Relaxed surfaces of SrNi4O8 (R-3m)

Miller indices refer to the conventional cell with roughly a = 5.7 Å, c = 17.9 Å. A slab's termination, or an adsorbate's site, needn't be the most stable one. Unless it was free, the lattice is the bulk crystal's, which may come from another functional.

A (01-12) slab (24 Ni, 48 O and 6 Sr atoms), relaxed in r2SCAN+U with the first 26 atoms held:
78
Lattice="6.8109 0 0 0 11.3343 0 0 0 26.7077" pbc="T T F"
O 1.097 2.834 12.004
O 1.097 8.501 12.004
O 1.081 0 12.112
O 1.081 5.667 12.112
Ni 6.68 1.417 12.264
Ni 6.68 4.25 12.264
Ni 6.68 7.084 12.264
Ni 6.68 9.918 12.264
O 5.468 2.834 12.416
O 5.468 8.501 12.416
O 5.451 0 12.524
O 5.451 5.667 12.524
O 6.787 1.328 14.13
O 6.787 4.339 14.13
O 6.787 6.995 14.13
O 6.787 10.006 14.13
Sr 2.095 0 14.416
Ni 5.501 0 14.416
Ni 5.501 2.834 14.416
Sr 2.095 5.667 14.416
Ni 5.501 5.667 14.416
Ni 5.501 8.501 14.416
O 4.215 1.328 14.703
O 4.215 4.339 14.703
O 4.215 6.995 14.703
O 4.215 10.006 14.703
O 3.325 2.791 7.667
O 3.349 5.617 7.738
O 3.325 8.458 7.667
O 3.349 11.284 7.738
Ni 2.214 1.376 8.029
Ni 2.214 7.043 8.029
Ni 2.225 4.208 8.053
Ni 2.225 9.875 8.053
O 0.985 2.789 8.318
O 0.985 8.456 8.318
O 1.025 5.621 8.353
O 1.025 11.288 8.353
Sr 4.551 2.805 9.869
Sr 4.551 8.473 9.869
O 2.335 1.446 10.025
O 2.4 4.092 9.986
O 2.335 7.113 10.025
O 2.4 9.759 9.986
Ni 1.087 2.804 10.158
Ni 1.116 5.644 10.192
Ni 1.087 8.471 10.158
Ni 1.116 11.311 10.192
O 6.591 1.483 10.414
O 6.646 4.202 10.392
O 6.591 7.15 10.414
O 6.646 9.869 10.392
O 5.535 0 16.322
O 5.535 5.667 16.322
O 5.497 2.834 16.446
O 5.497 8.501 16.446
Ni 4.281 1.412 16.559
Ni 4.281 4.256 16.558
Ni 4.281 7.079 16.559
Ni 4.281 9.923 16.558
O 3.063 0 16.697
O 3.073 2.834 16.662
O 3.063 5.667 16.697
O 3.073 8.501 16.662
O 4.306 1.423 18.453
O 4.309 4.244 18.453
O 4.306 7.09 18.453
O 4.309 9.912 18.453
Sr 6.707 2.837 18.55
Sr 6.707 8.504 18.55
Ni 3.041 2.835 18.677
Ni 3.011 5.666 18.69
Ni 3.041 8.502 18.677
Ni 3.011 11.333 18.69
O 1.867 1.44 19.022
O 1.869 4.226 19.03
O 1.867 7.107 19.022
O 1.869 9.893 19.03

A (02-21) slab (40 Ni, 80 O and 10 Sr atoms, net moment 4 μB), relaxed in r2SCAN+U:
130
Lattice="11.3343 0 0 -2.8336 12.0585 0 0 0 27.5563" pbc="T T F"
O 4.273 9.769 8.103
O -1.438 9.845 8.213
O 7.13 9.835 8.192
O 1.415 9.911 8.224
O 2.881 3.976 8.302
O 5.688 3.957 8.331
O 8.492 3.997 8.3
O 0.029 4.075 8.365
Ni 8.503 8.839 8.903
Ni 0.001 8.948 8.933
Ni 5.672 8.924 8.898
Ni 2.865 9.018 8.935
Ni 4.269 2.992 8.995
Ni 7.101 3.028 9.01
Ni 1.444 3.061 8.972
Ni 9.931 3.073 8.963
Sr 8.483 11.662 9.042
O 0.015 1.929 9.411
O 8.545 1.946 9.642
O -1.386 7.843 9.631
O 7.079 7.83 9.636
O 1.435 7.901 9.619
O 4.236 7.896 9.615
O 2.827 1.921 9.652
O 5.696 1.958 9.664
Sr 2.852 5.757 10.053
Sr 8.541 5.758 10.088
O 4.196 3.728 10.839
O 1.548 3.765 10.785
O 7.201 3.789 10.782
O 9.84 3.776 10.791
O 0.005 9.7 10.776
O 2.836 9.686 10.822
O 5.677 9.691 10.77
O 8.506 9.707 10.773
Ni 0.014 2.609 11.349
Ni 2.839 2.592 11.396
Ni 5.668 2.626 11.377
Ni 8.52 2.632 11.377
Ni -1.405 8.611 11.36
Ni 1.42 8.602 11.362
Ni 4.258 8.606 11.358
Ni 7.081 8.61 11.356
O 2.837 7.508 11.884
O 8.51 7.527 11.892
O 7.132 1.526 12.021
O 9.823 1.457 12.045
O -0.009 7.527 12.014
O 5.682 7.53 12.014
O 1.512 1.434 12.062
O 4.165 1.448 12.071
Sr 0.078 11.416 12.607
Sr 5.559 11.441 12.559
O 5.641 3.265 13.143
O -1.322 9.332 13.074
O 1.328 9.317 13.081
O 4.341 9.322 13.077
O 6.988 9.342 13.072
O 0.025 3.239 13.245
O 2.824 3.244 13.18
O 8.512 3.281 13.161
Ni 1.415 2.152 13.793
Ni 4.25 2.182 13.778
Ni 7.086 2.213 13.764
Ni 9.918 2.182 13.778
Ni -0.004 8.206 13.78
Ni 2.834 8.212 13.778
Ni 5.672 8.217 13.776
Ni 8.501 8.212 13.778
O 8.475 1.125 14.312
O -0.011 1.083 14.396
O 2.86 1.099 14.414
O 5.677 1.12 14.376
O -1.32 7.081 14.485
O 1.326 7.101 14.479
O 4.339 7.106 14.475
O 6.989 7.092 14.482
Sr 5.589 5.007 14.949
Sr 0.108 4.982 14.997
O 1.368 2.839 15.535
O 4.335 2.917 15.485
O 6.989 2.931 15.495
O 10.012 2.907 15.511
O -0.015 8.893 15.542
O 5.677 8.896 15.542
O 2.83 8.915 15.672
O 8.492 8.896 15.664
Ni -0.02 1.732 16.18
Ni 2.833 1.738 16.179
Ni 5.662 1.773 16.16
Ni 8.486 1.755 16.207
Ni -1.413 7.813 16.2
Ni 1.409 7.817 16.198
Ni 4.247 7.821 16.195
Ni 7.072 7.812 16.196
O 4.305 0.636 16.718
O 2.832 6.737 16.734
O 1.299 0.576 16.774
O 6.953 0.6 16.771
O 9.995 0.589 16.766
O -0.01 6.732 16.786
O 5.662 6.723 16.78
O 8.496 6.716 16.783
Sr 2.815 10.666 17.504
Sr 8.46 10.665 17.468
O -0.044 2.418 17.914
O 2.804 2.407 17.892
O 5.673 2.444 17.904
O 1.432 8.527 17.942
O 4.232 8.522 17.937
O -1.412 8.593 17.921
O 7.053 8.58 17.925
O 8.486 2.435 18.145
Ni 1.4 1.337 18.546
Sr 8.519 4.761 18.515
Ni 7.057 1.303 18.585
Ni 9.905 1.291 18.593
Ni 4.232 1.373 18.561
Ni 2.802 7.405 18.621
Ni 5.666 7.475 18.623
Ni -0.005 7.499 18.658
Ni 8.499 7.584 18.653
O 8.472 0.29 19.192
O 2.812 0.408 19.225
O 0.008 0.367 19.256
O 5.62 0.388 19.255
O 4.252 6.512 19.332
O 7.105 6.578 19.344
O -1.463 6.588 19.364
O 1.394 6.654 19.453

A (0 1 -1 11) slab (32 Ni, 64 O and 8 Sr atoms, net moment 4 μB), relaxed in r2SCAN+U with the first 46 atoms held:
104
Lattice="5.6672 0 0 2.8336 18.9612 0 0 0 29.2083" pbc="T T F"
O 4.339 17.934 12.231
O 6.995 17.934 12.231
Sr 5.667 4.987 12.339
Ni 4.25 14.468 12.339
Ni 7.084 14.468 12.339
O 4.162 11.002 12.446
O 7.173 11.002 12.446
O 5.667 15.544 12.985
Ni 2.834 12.139 13.112
Ni 5.667 12.139 13.112
O 2.834 15.459 13.053
O 5.667 8.733 13.238
O 2.834 8.819 13.171
O 4.162 13.276 13.777
O 7.173 13.276 13.777
Sr 2.834 0.329 13.885
Ni 4.25 9.81 13.885
Ni 7.084 9.81 13.885
O 1.328 6.344 13.992
O 4.339 6.344 13.992
O 2.834 10.886 14.531
O 5.667 10.801 14.599
O 5.667 4.161 14.717
Ni 2.834 7.481 14.658
Ni 5.667 7.481 14.658
O 2.834 4.075 14.784
O 1.328 8.618 15.324
O 4.339 8.618 15.324
Ni 1.417 5.152 15.431
Ni 4.25 5.152 15.431
Sr 2.834 14.632 15.431
O 1.505 1.686 15.538
O 4.162 1.686 15.538
O 2.834 6.143 16.145
O 5.667 6.228 16.077
Ni 2.834 2.823 16.204
Ni 5.667 2.823 16.204
O 2.834 18.379 16.331
O 5.667 18.464 16.263
O 1.505 3.96 16.87
O 4.162 3.96 16.87
Ni 1.417 0.494 16.977
Ni 4.25 0.494 16.977
Sr 5.667 9.974 16.977
O 4.162 15.989 17.084
O 7.173 15.989 17.084
Sr 5.717 0.419 8.057
O 5.659 4.026 8.835
O 2.856 4.155 8.769
O 4.283 1.51 9.393
O 1.358 1.62 9.399
Ni 1.447 5.093 9.526
Ni 4.26 5.137 9.529
Sr 5.676 14.377 9.58
O 2.842 18.225 10.039
Ni 2.823 2.701 10.139
O 2.838 6.232 10.076
O 5.77 18.001 10.078
Ni 5.628 2.668 10.169
O 5.737 6.226 10.175
Ni 4.235 0.228 10.804
Ni 1.426 0.254 10.817
O 1.303 3.651 10.946
O 4.278 3.661 10.921
O 4.323 15.669 10.864
O 7.022 15.67 10.859
Sr 1.646 7.904 11.258
O 2.845 1.209 11.515
O 5.535 1.356 11.52
O 5.645 13.442 11.602
Ni 2.838 16.84 11.572
Ni 5.673 16.829 11.551
O 2.911 13.338 11.656
O 5.667 1.503 17.631
O 2.833 1.579 17.608
Ni 5.667 17.113 17.738
O 2.834 13.739 17.835
Ni 2.834 17.138 17.751
O 5.668 13.753 17.856
O 4.199 18.224 18.364
O 7.135 18.224 18.364
O 4.271 11.473 18.55
O 7.065 11.473 18.55
Ni 4.25 14.796 18.522
Ni 7.085 14.796 18.522
Sr 2.837 5.418 18.603
O 2.835 9.234 19.168
O 5.668 9.203 19.212
Ni 2.834 12.482 19.228
O 5.668 15.745 19.21
O 2.834 15.863 19.154
Ni 5.668 12.498 19.261
Ni 4.246 10.165 19.947
Ni 7.091 10.165 19.947
O 4.238 13.524 19.9
O 7.098 13.524 19.9
O 1.441 6.71 20.096
O 4.23 6.71 20.096
Ni 2.835 7.812 20.625
Ni 5.669 7.772 20.608
O 2.835 11.217 20.6
O 5.668 11.22 20.617
O 1.413 8.885 21.259
O 4.257 8.885 21.26

A (10-14) slab (32 Ni, 64 O and 8 Sr atoms), relaxed in r2SCAN+U with the first 38 atoms held:
104
Lattice="10.5177 0 0 -4.4105 9.5483 0 0 0 28.6354" pbc="T T F"
O 8.005 1.607 12.601
O -0.901 3.94 12.56
O 0.541 6.381 12.601
O 2.152 8.714 12.56
Ni 4.919 0.217 13
Sr 1.187 2.604 13
Ni 6.446 2.604 13
Ni 7.973 4.991 13
Ni -1.018 7.379 13
Sr 4.241 7.379 13
O 3.275 1.269 13.441
O 4.887 3.602 13.4
O 6.329 6.043 13.441
O -2.577 8.376 13.4
O 5.752 1.472 14.318
O 7.183 3.709 14.318
O -1.712 6.246 14.318
O -0.281 8.484 14.318
Ni 2.629 0 14.655
Ni 4.156 2.387 14.655
Ni 5.682 4.775 14.655
Ni -3.308 7.162 14.655
O 1.128 1.065 14.992
O 2.56 3.303 14.992
O 4.182 5.84 14.992
O 5.613 8.077 14.992
O 3.424 1.173 15.91
O 5.036 3.506 15.869
O 6.478 5.947 15.91
O -2.428 8.28 15.869
Ni 1.865 2.17 16.309
Sr 7.124 2.17 16.309
Ni 3.392 4.558 16.309
Sr -0.34 6.945 16.309
Ni 4.919 6.945 16.309
Ni -4.072 9.332 16.309
O 0.307 3.168 16.709
O 3.36 7.942 16.709
O 3.442 1.099 7.94
O 6.495 5.874 7.94
Ni 1.522 0.868 8.186
Ni 4.576 5.642 8.186
O 4.526 3.793 8.469
O -2.938 8.567 8.469
O -0.172 1.744 8.585
Ni 3.101 2.749 8.621
O 1.616 4.024 8.645
O 2.881 6.518 8.585
Ni 6.155 7.523 8.621
O 4.669 8.798 8.645
Sr 6.823 3.817 9.209
Sr -0.641 8.591 9.208
Ni 9.554 0.597 9.805
O 2.029 1.892 9.844
Ni 0.568 2.961 9.813
Ni 2.09 5.372 9.805
O 5.083 6.666 9.845
Ni 3.622 7.736 9.813
O 7.888 1.688 10.127
O -1.069 4.02 10.102
O 0.424 6.462 10.127
O 1.985 8.794 10.102
O -0.25 1.822 11.065
O 1.288 4.207 11.053
O 2.804 6.596 11.065
O 4.342 8.981 11.053
Ni 7.191 0.455 11.346
Ni -0.273 5.229 11.346
Ni 8.731 2.808 11.368
Ni 1.267 7.582 11.368
O 5.719 1.499 11.685
O 7.156 3.736 11.676
O -1.745 6.274 11.685
O -0.308 8.51 11.676
O 9.216 0.836 16.761
O 1.752 5.61 16.761
O 1.177 1.033 17.644
O 4.231 5.807 17.644
O 2.607 3.262 17.655
O 5.66 8.036 17.655
Ni -0.444 1.958 17.987
Ni 1.075 4.352 17.967
Ni 2.609 6.732 17.987
Ni 4.129 9.126 17.967
O 6.998 0.571 18.141
O -0.466 5.345 18.141
O 8.528 2.922 18.299
O 1.064 7.697 18.299
O 9.337 0.728 19.195
O 0.375 3.133 19.232
O 1.872 5.502 19.195
O 3.429 7.907 19.232
Sr 2.527 1.686 19.459
Ni 7.598 1.832 19.516
Ni -1.364 4.255 19.492
Sr 5.58 6.46 19.46
Ni 0.133 6.606 19.516
Ni 1.69 9.029 19.492
O 7.298 4.589 19.762
O -0.165 9.364 19.761
O 6.919 3.366 20.372
O -0.544 8.14 20.372
O 6.662 0.769 20.63
O -0.803 5.544 20.629

A (02-21) slab (40 Ni, 80 O and 10 Sr atoms), relaxed in r2SCAN+U with the first 52 atoms held:
130
Lattice="11.3343 0 0 -2.8336 12.0585 0 0 0 27.0675" pbc="T T F"
Ni 0 1.849 11.347
Ni 2.834 1.849 11.347
Ni 5.667 1.849 11.347
Ni 8.501 1.849 11.347
Ni -1.417 7.879 11.347
Ni 1.417 7.879 11.347
Ni 4.25 7.879 11.347
Ni 7.084 7.879 11.347
O 0 6.801 11.922
O 5.667 6.801 11.922
O 2.834 6.824 12.028
O 8.501 6.824 12.028
O 1.328 0.751 12.074
O 4.339 0.751 12.074
O 6.995 0.751 12.074
O 10.006 0.751 12.074
Sr 2.834 10.727 12.563
Sr 8.501 10.727 12.563
O 0 2.571 13.097
O 5.667 2.571 13.097
O -1.505 8.645 13.051
O 1.505 8.645 13.051
O 4.162 8.645 13.051
O 7.173 8.645 13.051
O 2.834 2.594 13.204
O 8.501 2.594 13.204
Ni 1.417 1.516 13.778
Ni 4.25 1.516 13.778
Ni 7.084 1.516 13.778
Ni 9.918 1.516 13.778
Ni 0 7.546 13.778
Ni 2.834 7.546 13.778
Ni 5.667 7.546 13.778
Ni 8.501 7.546 13.778
O 0 0.438 14.353
O 5.667 0.438 14.353
O 2.834 0.462 14.459
O 8.501 0.462 14.459
O -1.505 6.447 14.505
O 1.505 6.447 14.505
O 4.162 6.447 14.505
O 7.173 6.447 14.505
Sr 2.834 4.365 14.994
Sr 8.501 4.365 14.994
O 1.505 2.282 15.483
O 4.162 2.282 15.483
O 7.173 2.282 15.483
O 9.829 2.282 15.483
O 2.834 8.268 15.528
O 8.501 8.268 15.528
O 0 8.291 15.635
O 5.667 8.291 15.635
O -1.393 9.079 8.184
O 1.391 9.08 8.186
O 4.274 9.079 8.184
O 7.058 9.08 8.186
O 0 3.266 8.282
O 2.835 3.277 8.301
O 5.667 3.266 8.282
O 8.502 3.277 8.301
Ni 1.415 2.296 8.932
Ni 4.254 2.296 8.932
Ni 7.082 2.296 8.932
Ni 9.921 2.296 8.932
Ni -0.002 8.081 8.888
Ni 5.665 8.081 8.888
Ni 2.834 8.157 8.905
Ni 8.501 8.157 8.905
Sr -0.003 10.895 8.989
Sr 5.664 10.895 8.989
O 2.834 1.151 9.382
O 8.501 1.151 9.382
O 0.001 1.145 9.589
O 5.668 1.145 9.589
O -1.427 7.078 9.63
O 1.426 7.081 9.629
O 4.24 7.078 9.63
O 7.094 7.081 9.629
Sr 0 4.986 10.116
Sr 5.667 4.986 10.116
O 1.316 2.99 10.732
O 4.35 2.989 10.729
O 6.983 2.99 10.732
O 10.018 2.989 10.729
O -0.001 8.968 10.749
O 5.667 8.968 10.749
O 2.834 8.966 10.751
O 8.501 8.966 10.751
Ni 0.001 1.123 16.147
Ni 5.668 1.123 16.147
Ni 2.835 1.155 16.169
Ni 8.502 1.155 16.169
Ni -1.418 7.209 16.203
Ni 1.418 7.204 16.203
Ni 4.249 7.209 16.203
Ni 7.085 7.204 16.203
O 1.506 0.005 16.741
O 4.165 0.006 16.739
O 7.173 0.005 16.741
O 9.833 0.006 16.739
O -0.004 6.143 16.777
O 2.839 6.135 16.809
O 5.663 6.143 16.777
O 8.506 6.135 16.809
Sr -0.008 10.078 17.48
Sr 5.66 10.078 17.48
O 0.001 1.826 17.842
O 5.668 1.826 17.842
O 2.835 1.866 17.871
O 8.503 1.866 17.871
O -1.407 7.967 17.917
O 1.399 7.953 17.929
O 4.26 7.967 17.917
O 7.066 7.953 17.929
Ni 1.42 0.801 18.542
Ni 4.25 0.801 18.543
Ni 7.087 0.801 18.542
Ni 9.917 0.801 18.543
Ni 0.001 6.882 18.639
Ni 5.668 6.882 18.639
Ni 2.816 6.921 18.664
Ni 8.483 6.921 18.664
O 0.001 11.923 19.245
O 2.835 11.892 19.206
O 5.668 11.923 19.245
O 8.502 11.892 19.206
O 1.423 6.116 19.468
O 4.236 6.054 19.473
O 7.09 6.116 19.468
O 9.903 6.054 19.473

A (10-11) slab (16 Ni, 32 O and 4 Sr atoms, net moment 0.1 μB), relaxed in r2SCAN+U with the first 30 atoms held:
52
Lattice="5.6672 0 0 2.8336 6.1935 0 0 0 34.108" pbc="T T F"
O 4.339 4.316 12.207
O 6.995 4.316 12.207
O 2.834 0.199 12.434
O 5.667 0.262 12.522
Sr 5.667 2.593 13.474
Ni 4.25 5.69 13.474
Ni 7.084 5.69 13.474
O 5.667 4.924 14.426
O 2.834 4.987 14.515
O 1.328 0.87 14.741
O 4.339 0.87 14.741
Ni 2.834 0.144 15.841
Ni 5.667 0.144 15.841
O 4.162 5.612 16.941
O 7.173 5.612 16.941
O 5.667 1.495 17.167
O 2.834 1.558 17.256
Ni 1.417 0.792 18.208
Ni 4.25 0.792 18.208
Sr 2.834 3.889 18.208
O 5.667 0.027 19.159
O 2.834 0.09 19.248
O 1.505 2.166 19.475
O 4.162 2.166 19.475
Ni 2.834 1.441 20.575
Ni 5.667 1.441 20.575
O 1.505 0.715 21.674
O 4.162 0.715 21.674
O 2.834 2.792 21.901
O 5.667 2.855 21.99
O 2.834 5.401 7.74
O 5.667 5.429 7.738
Ni 4.25 4.679 8.66
Ni 7.084 4.679 8.66
Sr 2.834 1.36 9.002
O 2.834 3.73 9.479
O 5.667 3.839 9.671
O 4.324 5.928 10.167
O 7.011 5.928 10.167
Ni 2.834 5.045 11.096
Ni 5.667 5.08 11.106
Ni 1.419 2.079 22.942
Ni 4.248 2.079 22.942
Sr 5.667 5.188 22.986
O 2.834 1.33 23.923
O 5.667 1.319 23.875
O 4.264 3.446 24.221
O 7.07 3.446 24.221
Ni 5.667 2.733 25.321
Ni 2.834 2.813 25.32
O 1.413 2.345 26.377
O 4.254 2.345 26.377

A (0001) slab (16 Ni, 32 O and 4 Sr atoms), relaxed in r2SCAN+U:
52
Lattice="5.6672 0 0 0 9.8158 0 0 0 27.347" pbc="T T F"
Sr 2.834 5.181 8.023
O 0 3.545 9.589
O 2.834 3.5 9.584
O 1.486 5.83 9.728
O 4.181 5.83 9.728
O 1.427 0.804 9.778
O 4.24 0.804 9.778
O 2.834 8.244 9.823
O 0 8.373 9.811
Ni 0 1.694 10.615
Ni 1.411 4.191 10.632
Ni 4.256 4.191 10.632
Ni 2.834 1.686 10.666
Ni 0 6.658 10.803
Ni 2.834 6.651 10.78
Ni 1.413 9.07 10.781
Ni 4.255 9.07 10.781
O 1.404 2.585 11.541
O 4.263 2.585 11.541
O 2.834 4.946 11.645
O 0 4.827 11.665
O 2.834 0 11.78
O 1.521 7.474 11.785
O 4.146 7.474 11.785
O 0 9.785 11.764
Sr 0 3.141 13.6
Sr 2.834 8.311 13.747
O 0 1.636 15.567
O 2.834 1.667 15.583
O 1.313 3.977 15.562
O 4.354 3.977 15.562
O 0 6.506 15.702
O 2.834 6.625 15.682
O 1.429 8.867 15.806
O 4.238 8.867 15.806
Ni 2.834 4.794 16.544
Ni 1.421 2.382 16.566
Ni 4.246 2.382 16.566
Ni 0 4.801 16.567
Ni 1.423 7.261 16.715
Ni 4.245 7.261 16.715
Ni 0 9.766 16.681
Ni 2.834 9.758 16.732
O 2.834 3.079 17.536
O 0 3.207 17.524
O 1.406 0.832 17.569
O 4.261 0.832 17.569
O 1.347 5.622 17.619
O 4.32 5.622 17.619
O 2.834 7.907 17.758
O 0 7.952 17.763
Sr 0 6.271 19.324

A (0 1 -1 11) slab (32 Ni, 64 O and 8 Sr atoms, net moment 2 μB), relaxed in r2SCAN+U with the first 39 atoms held:
104
Lattice="5.6672 0 0 2.8336 18.9612 0 0 0 28.4836" pbc="T T F"
O 4.339 17.934 12.231
O 6.995 17.934 12.231
Sr 5.667 4.987 12.339
Ni 4.25 14.468 12.339
Ni 7.084 14.468 12.339
O 4.162 11.002 12.446
O 7.173 11.002 12.446
O 5.667 15.544 12.985
Ni 2.834 12.139 13.112
Ni 5.667 12.139 13.112
O 2.834 15.459 13.053
O 5.667 8.733 13.238
O 2.834 8.819 13.171
O 4.162 13.276 13.777
O 7.173 13.276 13.777
Sr 2.834 0.329 13.885
Ni 4.25 9.81 13.885
Ni 7.084 9.81 13.885
O 1.328 6.344 13.992
O 4.339 6.344 13.992
O 2.834 10.886 14.531
O 5.667 10.801 14.599
O 5.667 4.161 14.717
Ni 2.834 7.481 14.658
Ni 5.667 7.481 14.658
O 2.834 4.075 14.784
O 1.328 8.618 15.324
O 4.339 8.618 15.324
Ni 1.417 5.152 15.431
Ni 4.25 5.152 15.431
Sr 2.834 14.632 15.431
O 1.505 1.686 15.538
O 4.162 1.686 15.538
O 2.834 6.143 16.145
O 5.667 6.228 16.077
Ni 2.834 2.823 16.204
Ni 5.667 2.823 16.204
O 2.834 18.379 16.331
O 5.667 18.464 16.263
Sr 5.667 0.384 7.985
O 1.398 6.226 7.995
O 4.269 6.226 7.995
O 2.834 4.009 8.62
Ni 2.834 7.305 8.581
Ni 5.667 7.339 8.642
O 5.667 3.856 8.691
O 1.442 8.445 9.069
O 4.225 8.445 9.069
Ni 1.422 4.968 9.347
Ni 4.245 4.968 9.347
O 1.353 1.476 9.391
O 4.315 1.476 9.391
Sr 5.667 14.345 9.557
O 2.834 18.189 10.019
O 5.667 18.227 9.995
Ni 2.834 2.64 10.071
Ni 5.667 2.616 10.093
O 2.834 5.926 10.096
O 5.667 5.955 10.1
Ni 1.428 0.218 10.802
Ni 4.239 0.218 10.802
O 1.326 3.694 10.764
O 4.341 3.694 10.764
Sr 2.834 9.351 10.819
O 4.302 15.628 10.838
O 7.032 15.628 10.838
O 2.834 1.192 11.521
O 5.667 1.263 11.497
Ni 5.667 16.832 11.51
O 5.667 13.456 11.622
Ni 2.834 16.825 11.563
O 2.834 13.378 11.671
O 1.517 4.004 16.906
O 4.15 4.004 16.906
Ni 1.416 0.483 16.983
Ni 4.251 0.483 16.983
Sr 5.667 9.908 16.963
O 4.229 16.017 17.117
O 7.106 16.017 17.117
O 2.834 1.578 17.607
O 5.667 1.456 17.671
O 2.834 13.735 17.749
O 5.667 13.743 17.775
Ni 2.834 17.111 17.766
Ni 5.667 17.097 17.759
O 4.257 11.423 18.295
O 7.077 11.423 18.295
Sr 2.834 5.66 18.35
O 4.244 18.183 18.364
O 7.09 18.183 18.364
Ni 4.259 14.733 18.502
Ni 7.075 14.733 18.502
Ni 2.834 12.355 19.06
Ni 5.667 12.366 19.088
O 2.834 15.808 19.147
O 5.667 8.865 19.217
O 5.667 15.666 19.233
O 2.834 8.787 19.32
Ni 4.236 9.939 19.759
Ni 7.098 9.939 19.759
O 4.237 13.378 19.788
O 7.098 13.378 19.788
O 2.834 11.049 20.367
O 5.667 11.045 20.37

A (11-29) slab (32 Ni, 64 O and 8 Sr atoms, net moment 2 μB), relaxed in r2SCAN+U with the first 39 atoms held:
104
Lattice="9.8158 0 0 -1.636 10.3897 0 0 0 27.7093" pbc="T T F"
Sr 8.18 0.086 11.828
O 1.738 3.553 11.824
O 6.544 3.574 11.793
Ni 2.454 5.281 11.828
Ni 7.362 5.281 11.828
O 3.17 7.01 11.833
O 8.18 6.988 11.863
O 4.039 4.639 12.587
Ni 0 6.44 12.643
Ni 4.908 6.44 12.643
O 0.869 8.096 12.597
O 8.947 4.785 12.689
O 5.777 8.241 12.698
O 1.636 5.893 13.422
Sr 3.272 2.405 13.458
O 6.646 5.871 13.453
Ni 2.454 7.6 13.458
Ni 7.362 7.6 13.458
O 3.272 9.307 13.493
O 8.077 9.328 13.462
O 7.413 0.025 14.226
O -0.869 6.958 14.217
O 2.505 0.17 14.328
O 4.039 7.103 14.319
Ni 0 8.759 14.272
Ni 4.908 8.759 14.272
O 0 1.235 15.122
O 4.806 1.257 15.091
Sr 8.18 4.723 15.087
O 1.738 8.19 15.082
O 6.544 8.211 15.052
Ni 2.454 9.918 15.087
Ni 7.362 9.918 15.087
O 4.039 9.276 15.846
Ni 1.636 0.688 15.901
Ni 6.544 0.688 15.901
O 2.505 2.343 15.855
O -0.869 9.421 15.948
O 7.413 2.489 15.957
O 5.757 0.957 7.943
O 0.831 1.052 7.913
O 5.567 9.348 7.985
O 0.303 9.235 8.268
Ni -1.399 9.714 8.266
Ni 3.811 9.597 8.445
O 7.709 8.111 8.51
Ni 2.53 0.552 8.616
Ni 7.482 0.671 8.57
O 3.324 2.254 8.69
O 8.232 2.428 8.661
Sr 5.66 6.813 8.739
O 3.552 7.913 8.798
Ni 0.064 1.837 9.427
O 0.949 3.445 9.365
O 5.806 3.631 9.445
O 2.382 10.254 9.435
O 9.012 0.175 9.504
Ni 4.953 1.741 9.471
Sr 1.533 8.026 10.056
Ni 2.498 2.935 10.206
Ni 7.385 3.02 10.204
O 3.306 4.681 10.242
O 1.627 1.308 10.306
O 6.608 1.332 10.302
O 8.155 4.719 10.25
O 4.133 2.442 11.041
O 9.024 2.46 10.995
Ni 0.024 4.121 11.01
Ni 4.937 4.126 11.001
O 5.788 5.785 10.973
O 0.813 5.808 11.06
Sr 3.352 6.99 16.631
O 3.267 0.109 16.694
O 8.289 0.123 16.703
Ni 4.112 1.827 16.743
Ni 8.999 1.852 16.708
O 4.925 3.488 16.749
O -0.118 3.561 16.651
O 2.57 4.658 17.398
O 0.824 1.309 17.472
Ni 1.661 3.009 17.455
Ni 6.54 2.976 17.539
O 7.365 4.66 17.458
O 5.68 1.331 17.578
O -0.045 5.831 18.191
O 3.371 2.397 18.335
O 8.18 2.432 18.288
Ni 4.095 4.115 18.327
Ni 8.975 4.153 18.275
O 4.933 5.793 18.271
Sr 6.639 9.147 18.729
O 4.275 8.336 18.913
Sr 1.304 9.362 18.897
O 0.786 3.63 19.021
Ni 1.548 5.325 19.007
O 2.098 7.072 19.022
O 5.722 3.561 19.102
Ni 6.492 5.268 19.157
O -0.784 8.417 19.285
Ni 3.823 6.714 19.442
Ni 8.684 6.674 19.456
O 6.924 6.956 19.617
O 3.227 4.919 19.821
O 8.204 4.863 19.83
